Relaxed structures from a DFT study of Ca on Pt's site at the top of the slip by 1/6[11-2] on (111) in Pt (Fm-3m)

They can include metastable forms and reference structures, such as a clean host or a free molecule. Learned potentials proposed many of the starting structures, and made any amorphous part.

A guest at one site (CaPt119), relaxed in r2SCAN with the slip held:
120
Lattice="8.3613 -4.8274 0 0 9.6548 0 -0.1672 1.5126 22.8473" pbc="T T T"
Pt 5.573 -1.609 1.087
Pt 1.394 0.805 1.091
Pt 4.18 0.805 1.092
Pt 6.968 0.805 1.085
Pt 0.001 3.218 1.091
Pt 2.787 3.217 1.094
Pt 5.573 3.218 1.09
Pt 1.393 5.632 1.086
Pt 4.181 5.632 1.088
Pt 6.968 5.633 1.086
Pt 0.001 8.046 1.085
Pt 2.787 8.046 1.089
Pt 6.954 4.016 3.35
Pt 4.184 -0.801 3.363
Pt 6.982 -0.812 3.351
Pt 0.003 1.606 3.361
Pt 2.787 1.608 3.374
Pt 5.572 1.604 3.362
Pt 1.399 4.024 3.364
Pt 4.175 4.022 3.364
Pt 0 6.437 3.358
Pt 5.574 6.436 3.359
Pt 2.787 6.452 3.352
Pt 1.391 8.855 3.361
Pt 6.977 -2.419 5.631
Pt 2.787 0.002 5.648
Pt 5.594 -0.012 5.61
Pt 1.397 2.413 5.649
Pt 4.176 2.41 5.649
Pt 6.959 2.408 5.63
Pt 0.009 4.826 5.634
Pt 5.565 4.824 5.632
Pt 2.786 4.85 5.612
Pt 4.184 7.249 5.635
Pt 1.392 7.251 5.632
Pt -0.02 9.644 5.606
Pt 5.576 -1.602 7.897
Pt 1.387 0.799 7.913
Pt 4.184 0.8 7.916
Pt 6.967 0.804 7.892
Pt 0.013 3.214 7.918
Pt 2.786 3.222 7.917
Pt 5.561 3.212 7.911
Pt 1.399 5.629 7.898
Pt 4.179 5.632 7.895
Pt 6.968 5.633 7.891
Pt -0.002 8.048 7.891
Pt 2.789 8.056 7.916
Pt 4.206 -0.815 10.221
Pt 6.983 -0.808 10.199
Pt -0.05 1.591 10.207
Pt 5.619 1.6 10.201
Pt 6.955 4.014 10.189
Pt 1.396 4.051 10.226
Pt 4.195 4.065 10.204
Pt 0.01 6.426 10.191
Pt 5.568 6.449 10.191
Pt 2.792 6.452 10.201
Pt 1.356 8.818 10.204
Ca 2.776 1.605 10.291
Pt 8.221 -1.721 12.54
Pt 6.815 0.692 12.548
Pt 5.367 3.099 12.53
Pt 8.171 3.118 12.534
Pt 6.787 5.517 12.535
Pt 4.007 5.556 12.55
Pt 2.619 7.98 12.538
Pt 5.428 -1.732 12.55
Pt 1.202 0.694 12.564
Pt 4.076 0.664 12.604
Pt 2.614 3.199 12.607
Pt 1.214 5.567 12.552
Pt 6.79 -0.894 14.847
Pt 2.619 1.512 14.847
Pt 6.811 3.932 14.834
Pt 2.62 6.328 14.848
Pt 8.193 -3.304 14.854
Pt 4.008 -0.924 14.876
Pt 5.41 1.526 14.867
Pt 8.191 1.522 14.851
Pt 1.205 3.933 14.879
Pt 4.026 3.923 14.869
Pt 5.413 6.333 14.852
Pt 1.235 8.747 14.853
Pt 6.799 -2.505 17.119
Pt 2.62 -0.097 17.124
Pt 5.403 -0.095 17.126
Pt 8.184 -0.09 17.127
Pt 1.226 2.317 17.127
Pt 4.009 2.315 17.129
Pt 6.802 2.325 17.118
Pt 2.619 4.727 17.13
Pt 5.416 4.729 17.12
Pt 8.2 4.734 17.113
Pt 1.23 7.14 17.119
Pt 4.014 7.133 17.126
Pt 5.407 -1.706 19.39
Pt 8.193 -1.704 19.394
Pt 1.227 0.708 19.391
Pt 4.011 0.708 19.394
Pt 6.799 0.711 19.39
Pt 2.618 3.121 19.398
Pt 5.407 3.123 19.392
Pt 8.195 3.123 19.384
Pt 1.226 5.535 19.395
Pt 4.015 5.533 19.394
Pt 6.803 5.536 19.386
Pt 2.62 7.946 19.391
Pt 8.194 -3.315 21.661
Pt 4.014 -0.902 21.661
Pt 6.801 -0.9 21.663
Pt 2.619 1.511 21.668
Pt 5.407 1.512 21.662
Pt 8.194 1.514 21.661
Pt 1.225 3.927 21.669
Pt 4.015 3.927 21.668
Pt 6.801 3.927 21.659
Pt 2.62 6.34 21.666
Pt 5.408 6.34 21.661
Pt 1.225 8.753 21.659

A guest at one site (CaPt119), relaxed in r2SCAN with the slip held:
120
Lattice="8.3613 -4.8274 0 0 9.6548 0 -0.1672 1.5126 22.8473" pbc="T T T"
Pt 5.587 -1.616 1.075
Pt 1.394 0.804 1.101
Pt 4.179 0.8 1.086
Pt 6.968 0.805 1.082
Pt 0.005 3.218 1.087
Pt 2.783 3.218 1.087
Pt 5.561 3.211 1.075
Pt 1.394 5.646 1.076
Pt 4.18 5.632 1.083
Pt 6.969 5.628 1.087
Pt 2.79 8.05 1.086
Pt -0.003 8.05 1.086
Pt 4.204 -0.817 3.336
Pt 1.393 4.048 3.337
Pt 6.945 4.01 3.337
Pt 6.978 -0.807 3.36
Pt 0.002 1.608 3.375
Pt 2.785 1.607 3.375
Pt 5.567 1.601 3.359
Pt 4.17 4.021 3.36
Pt -0.003 6.447 3.359
Pt 2.789 6.447 3.359
Pt 5.581 6.429 3.36
Pt 1.394 8.853 3.375
Pt 6.973 -2.416 5.646
Pt 2.792 -0.003 5.639
Pt 5.569 0.001 5.627
Pt 1.392 2.418 5.641
Pt 4.175 2.411 5.643
Pt 6.972 2.418 5.626
Pt 0.001 4.823 5.628
Pt 2.786 4.822 5.628
Pt 5.579 4.829 5.627
Pt 1.394 7.246 5.645
Pt 4.177 7.244 5.627
Pt -0.004 9.653 5.64
Pt 5.565 -1.602 7.9
Pt 4.201 0.81 7.909
Pt 6.968 0.804 7.891
Pt -0.017 3.235 7.915
Pt 2.801 3.234 7.911
Pt 5.581 3.223 7.894
Pt 1.395 5.62 7.9
Pt 4.18 5.632 7.891
Pt 6.946 5.639 7.911
Pt -0.005 8.023 7.91
Pt 2.793 8.022 7.912
Ca 1.397 0.806 7.998
Pt 4.148 -0.783 10.203
Pt 6.948 -0.798 10.211
Pt 5.608 1.624 10.198
Pt 1.396 3.983 10.206
Pt 4.208 4.044 10.2
Pt 6.991 4.036 10.197
Pt 0.002 6.403 10.205
Pt 2.782 6.415 10.21
Pt 5.545 6.455 10.203
Pt -0.063 1.628 10.265
Pt 2.861 1.651 10.261
Pt 1.379 8.789 10.264
Pt 5.423 -1.713 12.543
Pt 1.228 0.709 12.549
Pt 5.389 3.111 12.54
Pt 1.228 5.554 12.545
Pt 8.198 -1.677 12.578
Pt 4.011 0.688 12.571
Pt 6.794 0.718 12.551
Pt 2.601 3.13 12.574
Pt 8.185 3.125 12.557
Pt 4.018 5.524 12.551
Pt 6.799 5.527 12.557
Pt 2.647 7.938 12.575
Pt 8.193 1.517 14.849
Pt 5.412 6.337 14.849
Pt 8.195 -3.315 14.853
Pt 4.022 -0.906 14.862
Pt 6.801 -0.898 14.854
Pt 2.615 1.51 14.857
Pt 5.403 1.513 14.85
Pt 1.226 3.937 14.865
Pt 4.012 3.923 14.852
Pt 6.794 3.923 14.85
Pt 2.624 6.338 14.853
Pt 1.227 8.754 14.851
Pt 6.803 -2.51 17.12
Pt 2.618 -0.097 17.12
Pt 5.407 -0.097 17.118
Pt 8.194 -0.094 17.122
Pt 1.225 2.319 17.125
Pt 4.011 2.317 17.12
Pt 6.799 2.317 17.113
Pt 2.621 4.732 17.122
Pt 5.409 4.73 17.115
Pt 8.195 4.731 17.117
Pt 1.227 7.145 17.116
Pt 4.017 7.142 17.117
Pt 5.406 -1.705 19.385
Pt 8.193 -1.706 19.395
Pt 1.226 0.707 19.393
Pt 4.013 0.709 19.387
Pt 6.799 0.709 19.384
Pt 2.621 3.122 19.394
Pt 5.408 3.123 19.383
Pt 8.195 3.121 19.383
Pt 1.226 5.535 19.388
Pt 4.015 5.535 19.383
Pt 6.802 5.536 19.386
Pt 2.619 7.949 19.384
Pt 8.194 -3.314 21.664
Pt 4.012 -0.901 21.655
Pt 6.8 -0.9 21.661
Pt 2.619 1.513 21.664
Pt 5.407 1.514 21.655
Pt 8.194 1.511 21.655
Pt 1.226 3.924 21.665
Pt 4.014 3.927 21.66
Pt 6.802 3.927 21.654
Pt 2.621 6.339 21.656
Pt 5.407 6.342 21.656
Pt 1.226 8.752 21.66

A guest at one site (CaPt119), relaxed in r2SCAN with the slip held:
120
Lattice="8.3613 -4.8274 0 0 9.6548 0 -0.1672 1.5126 22.8473" pbc="T T T"
Pt 5.583 -1.619 1.088
Pt 1.394 0.805 1.087
Pt 4.211 0.788 1.055
Pt 6.98 0.802 1.088
Pt 0.002 3.217 1.088
Pt 2.786 3.217 1.088
Pt 5.565 3.209 1.089
Pt 4.168 5.63 1.088
Pt 6.937 5.615 1.056
Pt 1.394 5.666 1.057
Pt -0.005 8.058 1.087
Pt 2.791 8.058 1.087
Pt -0.015 1.601 3.34
Pt 2.803 1.601 3.34
Pt 1.394 4.04 3.341
Pt 4.183 -0.805 3.361
Pt 6.978 -0.81 3.375
Pt 5.575 1.606 3.362
Pt 4.171 4.018 3.375
Pt 6.965 4.023 3.362
Pt 0.001 6.439 3.362
Pt 2.786 6.44 3.362
Pt 5.573 6.433 3.363
Pt 1.393 8.861 3.373
Pt 6.949 -2.414 5.641
Pt 2.797 -0.016 5.64
Pt 5.575 -0.001 5.641
Ca 1.393 2.414 5.642
Pt 4.2 2.413 5.641
Pt 6.967 2.413 5.642
Pt -0.009 4.844 5.643
Pt 2.797 4.845 5.643
Pt 5.573 4.827 5.642
Pt 1.393 7.242 5.642
Pt 4.181 7.242 5.642
Pt -0.01 9.638 5.64
Pt 5.574 -1.607 7.918
Pt 1.395 0.788 7.935
Pt 4.172 0.81 7.903
Pt 6.965 0.804 7.919
Pt -0.013 3.228 7.938
Pt 2.799 3.225 7.939
Pt 5.574 3.22 7.918
Pt 1.394 5.623 7.906
Pt 4.182 5.631 7.919
Pt 6.977 5.637 7.902
Pt 0.002 8.044 7.918
Pt 2.786 8.044 7.918
Pt 4.156 -0.803 10.215
Pt 0.005 1.613 10.209
Pt 2.784 1.613 10.211
Pt 5.562 1.625 10.216
Pt 1.395 4.02 10.214
Pt 4.227 4.048 10.249
Pt 6.991 4.027 10.212
Pt -0.009 6.415 10.218
Pt 2.794 6.417 10.218
Pt 5.588 6.452 10.213
Pt 1.39 8.803 10.249
Pt 6.922 -0.783 10.251
Pt 8.196 -1.706 12.55
Pt 1.229 0.71 12.548
Pt 4.015 0.707 12.549
Pt 2.62 3.12 12.549
Pt 6.801 5.537 12.546
Pt 5.406 -1.707 12.558
Pt 6.798 0.712 12.567
Pt 5.407 3.122 12.565
Pt 8.193 3.123 12.559
Pt 1.224 5.535 12.554
Pt 4.011 5.535 12.567
Pt 2.622 7.945 12.566
Pt 8.195 -3.315 14.847
Pt 2.619 1.512 14.847
Pt 6.798 3.927 14.85
Pt 4.017 -0.902 14.85
Pt 6.806 -0.903 14.854
Pt 5.406 1.511 14.852
Pt 8.195 1.515 14.855
Pt 1.226 3.927 14.851
Pt 4.007 3.925 14.855
Pt 2.619 6.341 14.855
Pt 5.408 6.338 14.851
Pt 1.226 8.757 14.851
Pt 6.801 -2.511 17.114
Pt 2.62 -0.097 17.112
Pt 5.407 -0.097 17.113
Pt 8.194 -0.096 17.12
Pt 1.227 2.317 17.116
Pt 4.013 2.316 17.114
Pt 6.799 2.317 17.116
Pt 2.62 4.731 17.12
Pt 5.407 4.731 17.114
Pt 8.194 4.731 17.112
Pt 1.226 7.145 17.116
Pt 4.014 7.144 17.116
Pt 5.407 -1.704 19.381
Pt 8.195 -1.706 19.385
Pt 1.226 0.708 19.383
Pt 4.012 0.708 19.379
Pt 6.799 0.708 19.385
Pt 2.62 3.122 19.385
Pt 5.407 3.123 19.381
Pt 8.193 3.121 19.381
Pt 1.226 5.534 19.385
Pt 4.014 5.535 19.385
Pt 6.802 5.535 19.38
Pt 2.62 7.949 19.381
Pt 5.421 1.504 21.646
Pt 5.393 6.332 21.646
Pt 1.226 8.769 21.645
Pt 8.19 -3.311 21.654
Pt 4.013 -0.901 21.656
Pt 6.801 -0.905 21.655
Pt 2.624 1.516 21.654
Pt 8.199 1.514 21.655
Pt 1.226 3.925 21.662
Pt 4.013 3.922 21.655
Pt 6.8 3.927 21.656
Pt 2.615 6.341 21.655

A guest at one site (CaPt119), relaxed in r2SCAN with the slip held:
120
Lattice="8.3613 -4.8274 0 0 9.6548 0 -0.1672 1.5126 22.8473" pbc="T T T"
Pt 5.576 -1.609 1.086
Pt 1.378 0.796 1.064
Pt 4.197 0.796 1.064
Pt 6.969 0.802 1.086
Pt 0.009 3.213 1.099
Pt 2.787 3.237 1.065
Pt 5.566 3.214 1.099
Pt 1.394 5.634 1.087
Pt 4.18 5.634 1.087
Pt 6.967 5.63 1.086
Pt -0.002 8.046 1.086
Pt 2.787 8.054 1.098
Pt 4.192 -0.823 3.368
Pt 6.969 -0.804 3.369
Pt -0.019 1.609 3.369
Ca 2.787 1.608 3.362
Pt 5.593 1.608 3.368
Pt 1.384 4.041 3.37
Pt 4.189 4.041 3.369
Pt 6.967 4.023 3.369
Pt -0.001 6.437 3.37
Pt 2.787 6.438 3.37
Pt 5.575 6.437 3.37
Pt 1.383 8.832 3.369
Pt 6.969 -2.411 5.649
Pt 5.567 0.004 5.636
Pt 6.966 2.416 5.648
Pt -0.001 4.827 5.649
Pt 2.787 4.819 5.638
Pt 5.575 4.827 5.649
Pt 1.395 7.24 5.649
Pt 4.18 7.24 5.649
Pt 0.007 9.659 5.636
Pt 2.787 -0.016 5.666
Pt 1.381 2.421 5.667
Pt 4.193 2.421 5.666
Pt 5.564 -1.606 7.915
Pt 1.394 0.805 7.915
Pt 4.18 0.805 7.915
Pt 6.96 0.813 7.915
Pt -0.027 3.234 7.948
Pt 2.787 3.218 7.916
Pt 5.6 3.234 7.946
Pt 1.39 5.621 7.916
Pt 4.184 5.622 7.916
Pt 6.975 5.64 7.915
Pt 0.01 8.048 7.914
Pt 2.787 8.014 7.946
Pt 4.175 -0.805 10.218
Pt 6.954 -0.795 10.229
Pt 0.001 1.613 10.219
Pt 2.786 1.61 10.211
Pt 5.573 1.614 10.219
Pt 1.389 4.019 10.221
Pt 4.185 4.02 10.22
Pt 6.98 4.028 10.226
Pt 0.001 6.436 10.214
Pt 2.79 6.422 10.229
Pt 5.575 6.436 10.214
Pt 1.397 8.849 10.218
Pt 5.41 -1.706 12.55
Pt 1.227 0.708 12.549
Pt 4.015 0.708 12.549
Pt 8.198 -1.707 12.556
Pt 6.802 0.706 12.552
Pt 2.621 3.122 12.551
Pt 5.404 3.121 12.556
Pt 8.191 3.122 12.55
Pt 1.226 5.537 12.554
Pt 4.011 5.537 12.555
Pt 6.798 5.535 12.552
Pt 2.62 7.95 12.555
Pt 8.195 -3.316 14.847
Pt 4.014 -0.901 14.844
Pt 6.801 -0.901 14.847
Pt 2.62 1.511 14.849
Pt 5.407 1.512 14.847
Pt 8.194 1.513 14.844
Pt 6.8 3.927 14.846
Pt 2.619 6.34 14.849
Pt 5.407 6.34 14.844
Pt 1.226 8.755 14.845
Pt 1.226 3.927 14.851
Pt 4.013 3.927 14.851
Pt 6.8 -2.51 17.109
Pt 2.62 -0.096 17.112
Pt 5.405 -0.097 17.108
Pt 8.194 -0.096 17.112
Pt 1.227 2.318 17.113
Pt 4.013 2.318 17.113
Pt 6.801 2.318 17.108
Pt 2.62 4.73 17.112
Pt 5.407 4.731 17.112
Pt 8.196 4.73 17.108
Pt 1.226 7.144 17.108
Pt 4.014 7.144 17.108
Pt 5.407 -1.706 19.38
Pt 8.194 -1.709 19.379
Pt 1.224 0.712 19.379
Pt 4.016 0.711 19.379
Pt 6.813 0.7 19.37
Pt 2.62 3.121 19.386
Pt 5.407 3.118 19.379
Pt 8.194 3.122 19.38
Pt 1.23 5.536 19.379
Pt 4.01 5.536 19.379
Pt 6.788 5.528 19.37
Pt 2.62 7.964 19.37
Pt 8.166 -3.331 21.626
Pt 5.436 1.496 21.626
Pt 2.62 6.373 21.626
Pt 4.018 -0.891 21.657
Pt 6.809 -0.909 21.658
Pt 2.62 1.512 21.658
Pt 1.228 3.926 21.658
Pt 4.012 3.925 21.658
Pt 6.792 3.918 21.658
Pt -0.156 6.338 21.658
Pt 5.396 6.338 21.658
Pt 1.222 8.764 21.657

A guest at one site (CaPt119), relaxed in r2SCAN with the slip held:
120
Lattice="8.3613 -4.8274 0 0 9.6548 0 -0.1672 1.5126 22.8473" pbc="T T T"
Pt 5.574 -1.609 1.093
Pt 8.351 -1.591 1.095
Ca 1.394 0.806 1.091
Pt 4.201 0.804 1.093
Pt 6.967 0.804 1.093
Pt 2.797 3.237 1.095
Pt 5.574 3.218 1.093
Pt 8.351 3.2 1.092
Pt 1.393 5.632 1.094
Pt 4.181 5.632 1.093
Pt 6.948 5.631 1.094
Pt 2.797 8.027 1.092
Pt 4.173 -0.8 3.363
Pt 6.966 -0.804 3.377
Pt -0.014 1.616 3.396
Pt 2.801 1.617 3.396
Pt 5.574 1.611 3.375
Pt 1.394 4.015 3.365
Pt 4.182 4.023 3.376
Pt 6.976 4.027 3.363
Pt 0 6.435 3.376
Pt 2.787 6.436 3.377
Pt 5.575 6.439 3.376
Pt 1.393 8.833 3.395
Pt 2.785 0 5.647
Pt 5.566 0.009 5.646
Pt 1.393 2.412 5.647
Pt 6.978 2.416 5.646
Pt -0.004 4.816 5.648
Pt 2.791 4.816 5.648
Pt 5.582 4.837 5.646
Pt 4.17 7.244 5.647
Pt 0.001 9.655 5.647
Pt 6.941 -2.397 5.678
Pt 4.208 2.43 5.678
Pt 1.394 7.208 5.677
Pt 5.56 -1.601 7.928
Pt 1.394 0.806 7.914
Pt 4.179 0.809 7.918
Pt 6.968 0.804 7.916
Pt -0.003 3.215 7.92
Pt 2.79 3.215 7.92
Pt 5.589 3.227 7.926
Pt 1.393 5.616 7.928
Pt 4.181 5.631 7.917
Pt 6.97 5.636 7.918
Pt 0.005 8.045 7.918
Pt 2.782 8.044 7.918
Pt 4.181 -0.805 10.211
Pt 6.968 -0.806 10.218
Pt -0.001 1.609 10.216
Pt 2.788 1.611 10.215
Pt 5.575 1.607 10.214
Pt 1.394 4.024 10.215
Pt 4.181 4.023 10.217
Pt 6.967 4.021 10.211
Pt 0 6.436 10.215
Pt 2.787 6.437 10.215
Pt 5.574 6.435 10.215
Pt 1.393 8.854 10.213
Pt 5.409 -1.705 12.546
Pt 4.014 0.708 12.544
Pt 6.801 0.709 12.548
Pt 2.619 3.12 12.55
Pt 5.405 3.122 12.547
Pt 8.193 3.123 12.544
Pt 1.226 5.536 12.549
Pt 4.012 5.536 12.548
Pt 6.8 5.535 12.545
Pt 2.621 7.95 12.544
Pt 8.195 -1.706 12.551
Pt 1.226 0.705 12.551
Pt 8.195 -3.315 14.844
Pt 4.013 -0.902 14.839
Pt 6.802 -0.902 14.843
Pt 2.619 1.512 14.844
Pt 5.406 1.513 14.839
Pt 8.193 1.513 14.841
Pt 1.226 3.926 14.845
Pt 4.011 3.926 14.843
Pt 6.801 3.926 14.839
Pt 2.621 6.341 14.841
Pt 5.408 6.341 14.84
Pt 1.226 8.754 14.842
Pt 6.801 -2.514 17.107
Pt 2.623 -0.093 17.106
Pt 5.421 -0.105 17.097
Pt 8.198 -0.095 17.107
Pt 1.226 2.317 17.114
Pt 4.013 2.313 17.106
Pt 6.8 2.317 17.107
Pt 2.616 4.732 17.107
Pt 5.394 4.722 17.097
Pt 8.191 4.734 17.107
Pt 4.013 7.144 17.108
Pt 1.226 7.161 17.097
Pt 5.415 -1.715 19.382
Pt 8.195 -1.706 19.383
Pt 1.226 0.709 19.383
Pt 4.041 0.692 19.35
Pt 6.811 0.705 19.382
Pt 2.619 3.121 19.383
Pt 5.399 3.113 19.382
Pt 8.19 3.132 19.381
Pt 4.003 5.533 19.382
Pt 6.773 5.519 19.351
Pt 1.226 5.568 19.351
Pt 2.624 7.96 19.381
Pt 8.179 -3.324 21.636
Pt 2.635 1.503 21.636
Pt 1.226 3.943 21.636
Pt 4.016 -0.901 21.656
Pt 6.81 -0.905 21.67
Pt 5.408 1.511 21.656
Pt 8.195 1.515 21.656
Pt 4.004 3.922 21.669
Pt 6.798 3.927 21.656
Pt 2.619 6.342 21.656
Pt 5.406 6.339 21.656
Pt 1.226 8.762 21.668
